Relaxed structures from a DFT study of gaseous NiCp(OH); name: (cyclopentadienyl)(hydroxo)nickel

They can include metastable forms and fragments. An ion may have rearranged or come apart. Learned potentials proposed many of the starting structures.

The neutral form of NiCp(OH) (5 C, 6 H, 1 Ni and 1 O atoms, triplet), relaxed in ωB97X-D3(BJ):
13
pbc="F F F"
Ni 0.167 0.566 -0.923
C 1.108 -0.856 0.402
C 0.035 -1.486 -0.293
C -1.172 -0.818 0.064
C -0.845 0.223 0.979
C 0.563 0.199 1.189
H 2.161 -1.125 0.332
H 0.123 -2.324 -0.984
H -2.168 -1.053 -0.311
H -1.547 0.928 1.423
H 1.129 0.883 1.821
O 0.294 1.973 -1.973
H 0.153 2.888 -1.725

The cation of NiCp(OH) (5 C, 6 H, 1 Ni and 1 O atoms, charge +1, doublet), relaxed in ωB97X-D3(BJ):
13
pbc="F F F"
Ni 0.535 0.739 -0.574
C 1.041 -0.97 0.609
C 0.131 -1.342 -0.392
C -1.022 -0.498 -0.237
C -0.843 0.318 0.968
C 0.426 0.042 1.464
H 2.056 -1.358 0.728
H 0.295 -2.064 -1.193
H -1.903 -0.49 -0.882
H -1.558 1.047 1.352
H 0.908 0.522 2.317
O 0.331 1.873 -1.803
H -0.397 2.181 -2.356

The anion of NiCp(OH) (5 C, 6 H, 1 Ni and 1 O atoms, charge -1, doublet), relaxed in ωB97X-D3(BJ):
13
pbc="F F F"
Ni 0.178 0.548 -1.269
C 1.102 -0.748 0.399
C 0.036 -1.307 -0.378
C -1.186 -0.742 0.111
C -0.871 0.09 1.223
C 0.525 0.086 1.4
H 2.162 -0.995 0.302
H 0.128 -2.096 -1.129
H -2.189 -0.978 -0.251
H -1.589 0.683 1.797
H 1.082 0.675 2.134
O 0.343 1.983 -2.423
H 0.276 2.8 -1.916
